Relaxed point defects in DyAl3C3 (P63/mmc)

Each is one defect in a periodic cell, named by the atoms that it adds and removes. Nearby atoms may have rearranged, and its site needn't be the most stable one. Unless it was free, the lattice is the bulk crystal's, which may come from another functional.

Al in place of one C atom (Al55C53Dy18, charge -1), loosely relaxed in r2SCAN:
126
Lattice="10.2571 0 0 5.1285 8.8829 0 0 0 17.2674" pbc="T T T"
Dy 5.123 2.972 0.033
Dy 3.424 5.908 0.024
Dy 6.832 5.916 0.018
C 3.476 1.965 1.517
C 6.776 1.986 1.529
C 8.518 4.989 1.524
C 11.987 4.986 1.52
C 6.87 7.837 1.53
C 13.661 7.837 1.535
Al 10.26 1.976 1.728
C 5.127 4.932 1.73
C 10.264 7.898 1.727
Al 5.129 1.068 2.309
Al 3.349 3.908 2.327
Al 6.912 3.913 2.324
Al 8.486 6.871 2.306
Al 12.039 6.869 2.309
Al 5.135 6.987 2.322
Al 2.025 0.796 2.368
Al 8.22 0.802 2.366
Al 10.249 4.314 2.375
Al 5.131 4.936 4.034
Al 10.263 7.898 4.024
C 1.744 0.974 4.338
C 5.137 0.987 4.313
C 8.538 0.983 4.328
C 3.427 3.953 4.319
C 6.839 3.956 4.319
C 10.263 3.991 4.344
C 5.136 6.906 4.319
C 8.559 6.917 4.312
C 11.972 6.918 4.314
Al 3.442 1.982 4.533
Al 6.827 1.987 4.534
Al 10.269 1.985 4.528
Al 8.533 4.951 4.539
Al 11.986 4.952 4.536
Al 6.844 7.876 4.526
Al 13.683 7.88 4.53
Al 5.135 0.911 6.314
Al 1.73 0.98 6.336
Al 8.544 0.985 6.334
Al 3.486 3.986 6.319
Al 6.775 3.989 6.317
Al 10.263 3.971 6.338
Al 5.134 6.836 6.315
Al 8.621 6.955 6.314
Al 11.906 6.955 6.314
C 3.438 1.972 6.929
C 6.83 1.971 6.92
C 10.263 1.977 6.892
C 8.542 4.952 6.927
C 11.977 4.952 6.931
C 6.851 7.883 6.931
C 13.671 7.89 6.922
C 5.131 4.937 7.114
C 10.261 7.898 7.12
Dy 0.009 0 8.636
Dy 1.726 2.973 8.641
Dy 8.549 2.972 8.637
Dy 6.849 5.931 8.646
Dy 3.432 0.009 8.667
Dy 6.845 0.007 8.664
Dy 5.136 2.968 8.654
Dy 3.427 5.93 8.653
Dy 10.268 5.933 8.667
C 10.254 3.931 10.148
C 1.696 0.991 10.15
C 5.126 0.988 10.241
C 8.553 0.989 10.15
C 3.411 3.941 10.164
C 6.841 3.937 10.163
C 5.123 6.914 10.164
C 11.967 6.904 10.237
C 8.539 6.903 10.25
Al 10.258 7.895 10.943
Al 3.386 1.988 10.955
Al 6.868 1.986 10.954
Al 10.256 1.973 10.963
Al 5.13 4.935 10.96
Al 8.55 4.895 10.953
Al 11.962 4.899 10.955
Al 6.806 7.917 10.952
Al 13.7 7.914 10.953
Al 5.127 0.988 12.919
C 3.414 1.973 12.934
C 6.836 1.971 12.932
C 5.126 4.932 12.936
C 8.543 4.927 12.929
C 11.964 4.928 12.933
Al 8.539 6.903 12.889
Al 11.968 6.904 12.925
C 6.832 7.894 12.929
C 10.252 7.891 12.925
C 13.673 7.893 12.93
C 10.255 1.971 12.955
Al 3.421 3.949 13.119
Al 6.836 3.948 13.121
Al 5.128 6.907 13.117
Al 1.706 0.986 13.158
Al 8.551 0.988 13.156
Al 10.255 3.944 13.165
Al 3.46 1.957 14.94
Al 6.795 1.954 14.936
Al 8.537 4.978 14.935
Al 11.972 4.974 14.941
Al 6.872 7.864 14.934
Al 10.243 7.885 14.916
Al 13.639 7.866 14.934
Al 10.265 1.978 15.004
Al 5.128 4.934 14.956
C 1.75 0.965 15.513
C 8.521 0.971 15.516
C 6.835 3.949 15.516
C 3.426 3.955 15.526
C 10.257 3.993 15.504
C 5.127 6.909 15.516
C 5.13 0.969 15.628
C 8.551 6.911 15.634
C 11.953 6.918 15.624
Dy 1.765 2.985 17.236
Dy 8.483 2.981 17.21
Dy 10.255 5.915 17.231
Dy 5.118 8.813 17.202
Dy 8.546 8.877 17.225
Dy 11.944 8.867 17.219

One C vacancy (Al114C113Dy38, charge +2), relaxed in r2SCAN:
265
Lattice="11.9666 8.8829 0 -1.7095 14.8048 0 3.419 0 17.2674" pbc="T T T"
Dy 6.836 5.919 0
Dy 3.397 11.84 0
Dy 6.823 11.846 0.006
Dy 8.538 14.81 -0.001
Dy 8.541 20.708 -0.001
C 1.696 4.922 1.541
C 10.252 7.913 1.526
C 8.56 10.849 1.526
C -0.019 13.833 1.539
C 10.267 13.798 1.535
C 0.001 7.883 1.635
C 3.416 7.891 1.567
C 6.844 7.904 1.571
C 5.135 10.846 1.595
C 1.707 10.859 1.622
C 6.839 13.802 1.64
C 1.687 16.778 1.559
C 5.117 16.777 1.582
C 8.541 16.766 1.641
C 6.839 19.742 1.578
C 5.119 4.932 1.701
C 3.408 13.822 1.653
C 10.249 19.749 1.679
Al 3.346 3.915 2.319
Al 1.724 6.881 2.315
Al 8.554 6.922 2.318
Al 5.126 6.955 2.305
Al 3.423 9.849 2.309
Al 0.012 9.863 2.297
Al 6.86 9.862 2.315
Al 1.667 12.849 2.31
Al 5.123 12.807 2.3
Al 8.6 12.795 2.32
Al 3.397 15.816 2.311
Al 6.811 15.795 2.299
Al 10.261 15.75 2.31
Al 5.163 18.735 2.303
Al 8.513 18.754 2.302
Al 10.246 21.787 2.318
Al -0.002 4.149 2.367
Al 10.076 9.763 2.365
Al 0.156 15.688 2.363
Al 5.123 4.932 4.07
Al 10.253 19.741 4.113
Al -0.004 7.896 4.201
Al 1.706 10.855 4.243
Al 3.416 13.814 4.175
Al 6.836 13.814 4.18
Al 8.544 16.778 4.202
C 1.711 0.983 4.315
C 3.419 3.949 4.315
C 1.705 6.908 4.309
C 5.126 6.904 4.302
C 8.543 6.907 4.31
C -0.005 9.87 4.3
C 3.416 9.867 4.305
C 6.835 9.867 4.312
C 10.248 9.866 4.313
Al 5.125 10.854 4.307
C 1.708 12.829 4.306
C 5.126 12.828 4.3
C 8.543 12.83 4.312
C 11.963 12.836 4.315
C 3.416 15.788 4.31
C 6.834 15.788 4.298
C 10.254 15.791 4.306
Al 5.125 16.778 4.33
C 5.121 18.751 4.302
C 8.545 18.753 4.301
C 10.253 21.711 4.311
Al 3.417 7.892 4.38
Al 6.833 7.892 4.355
Al 11.962 10.857 4.38
Al 6.834 19.736 4.36
Al 3.429 1.984 4.459
Al 1.722 4.939 4.522
Al 10.256 7.878 4.536
Al 8.531 10.866 4.527
Al -0.005 13.798 4.515
Al 10.239 13.825 4.524
Al 1.703 0.996 6.326
Al 3.477 3.966 6.314
Al 5.124 6.863 6.299
Al 8.509 6.886 6.316
Al 1.674 6.953 6.308
Al 3.404 9.883 6.304
Al 6.794 9.853 6.316
Al 10.262 9.88 6.327
Al 1.761 12.806 6.303
Al 5.128 12.842 6.296
Al 11.961 12.816 6.326
Al 8.489 12.86 6.317
Al 3.441 15.751 6.309
Al 6.852 15.781 6.292
Al 10.254 15.854 6.303
Al 8.575 18.746 6.294
Al 5.089 18.761 6.297
Al 11.947 18.758 6.295
Al 10.258 21.637 6.311
C 1.707 4.939 6.925
C 10.251 7.883 6.91
C 8.532 10.858 6.924
C 0.009 13.804 6.923
C 10.248 13.828 6.919
C 3.427 1.968 6.968
C 3.409 7.894 6.977
C 6.819 7.882 7
C 1.709 10.857 7.038
C 5.116 10.857 7.017
C 11.964 10.859 6.977
C 5.126 16.775 7.005
C 8.545 16.787 7.043
C 6.828 19.731 6.991
C 5.129 4.927 7.1
C 3.426 13.806 7.064
C 6.826 13.822 7.055
C 11.957 16.792 7.056
C 10.257 19.73 7.083
Dy 1.707 2.961 8.634
Dy 5.134 2.954 8.633
Dy 3.413 5.931 8.608
Dy 6.83 5.917 8.631
Dy 1.701 8.886 8.617
Dy 5.114 8.874 8.616
Dy 8.535 8.875 8.634
Dy 11.956 8.868 8.613
Dy 3.422 11.835 8.622
Dy 6.83 11.844 8.635
Dy 10.244 11.844 8.642
Dy 1.715 14.792 8.62
Dy 5.14 14.799 8.609
Dy 8.539 14.816 8.617
Dy 11.955 14.82 8.626
Dy 6.843 17.762 8.591
Dy 10.251 17.771 8.636
Dy 8.544 20.717 8.626
Dy 11.967 20.714 8.623
C 10.253 9.865 10.138
C 3.402 3.944 10.223
C 1.702 6.905 10.22
C 5.116 6.91 10.215
C 8.545 6.917 10.242
C 6.844 9.862 10.218
C 13.662 9.867 10.159
C 8.552 12.822 10.203
C 6.845 15.786 10.211
C 10.254 15.785 10.233
C 11.966 18.752 10.241
C 10.249 21.725 10.198
C 6.834 3.946 10.312
C 3.419 9.86 10.256
C 1.702 12.833 10.316
C 5.14 12.821 10.251
C 11.957 12.823 10.274
C 3.414 15.787 10.269
C 8.546 18.759 10.25
Al 3.383 1.964 10.932
Al 8.567 4.945 10.93
Al 1.717 4.952 10.928
Al 5.094 4.955 10.927
Al 3.413 7.884 10.938
Al 6.822 7.895 10.938
Al 10.263 7.92 10.942
Al 1.702 10.825 10.933
Al 5.136 10.842 10.938
Al 8.568 10.847 10.948
Al 11.949 10.804 10.936
Al 3.445 13.815 10.922
Al 6.857 13.82 10.94
Al 10.224 13.826 10.939
Al 5.156 16.748 10.927
Al 8.538 16.77 10.939
Al 11.963 16.774 10.943
Al 10.26 19.755 10.941
Al 11.923 22.728 10.932
Al 6.831 3.943 12.735
Al 1.705 12.831 12.726
Al 11.963 12.822 12.782
Al 3.415 15.788 12.821
C 3.412 1.969 12.924
Al 3.413 3.943 12.915
C 5.123 4.932 12.925
C 8.538 4.929 12.933
Al 8.541 6.904 12.894
C 3.411 7.894 12.937
C 6.833 7.893 12.936
C 10.249 7.894 12.936
Al 3.413 9.869 12.885
Al 6.835 9.866 12.942
C 5.126 10.85 12.937
C 1.706 10.861 12.936
C 8.544 10.851 12.94
C 11.958 10.851 12.931
Al 5.13 12.824 12.885
C 3.417 13.813 12.924
C 6.84 13.812 12.937
C 10.259 13.81 12.942
C 13.668 13.814 12.929
Al 10.255 15.788 12.948
C 5.126 16.776 12.926
C 8.546 16.775 12.938
C 11.962 16.778 12.94
Al 8.541 18.75 12.894
Al 11.963 18.754 12.93
C 10.251 19.738 12.937
C 11.962 22.698 12.929
Al 5.122 6.91 12.968
Al 8.548 12.824 13
Al 6.837 15.787 12.985
Al 13.669 15.792 12.954
Al 10.249 21.711 12.993
Al 13.671 9.866 13.062
Al 10.247 9.863 13.154
Al 3.452 1.977 14.919
Al 5.15 4.93 14.913
Al 8.53 4.921 14.926
Al 10.233 7.849 14.936
Al 3.411 7.912 14.932
Al 6.844 7.892 14.936
Al 1.71 10.873 14.929
Al 5.116 10.857 14.935
Al 8.508 10.865 14.947
Al 11.965 10.895 14.928
Al 3.412 13.805 14.906
Al 6.822 13.804 14.935
Al 10.277 13.811 14.939
Al 13.659 13.819 14.92
Al 5.12 16.794 14.912
Al 8.545 16.783 14.935
Al 11.966 16.782 14.937
Al 10.245 19.723 14.936
Al 11.983 22.655 14.917
C 10.248 9.868 15.54
C 3.421 3.941 15.634
C 5.128 6.91 15.622
C 11.961 6.893 15.614
C 6.827 9.871 15.649
C 13.684 9.871 15.575
C 8.544 12.83 15.628
C 6.832 15.788 15.62
C 10.259 15.786 15.646
C 13.67 15.794 15.635
C 11.965 18.753 15.649
C 6.828 3.94 15.709
C 8.54 6.894 15.658
C 3.408 9.873 15.669
C 1.71 12.836 15.712
C 5.12 12.826 15.654
C 11.976 12.827 15.712
C 3.413 15.794 15.666
C 8.536 18.745 15.661
Dy 5.18 2.99 17.177
Dy 3.42 5.911 17.212
Dy 5.129 8.873 17.249
Dy 11.966 8.877 17.213
Dy 13.633 11.868 17.176
Dy 1.706 14.744 17.166
Dy 5.112 14.807 17.213
Dy 10.251 17.762 17.234
Dy 6.847 5.926 17.26
Dy 8.546 8.887 17.253
Dy 3.414 11.835 17.254
Dy 8.531 14.802 17.25
Dy 6.842 17.771 17.259
Dy 13.674 17.76 17.258
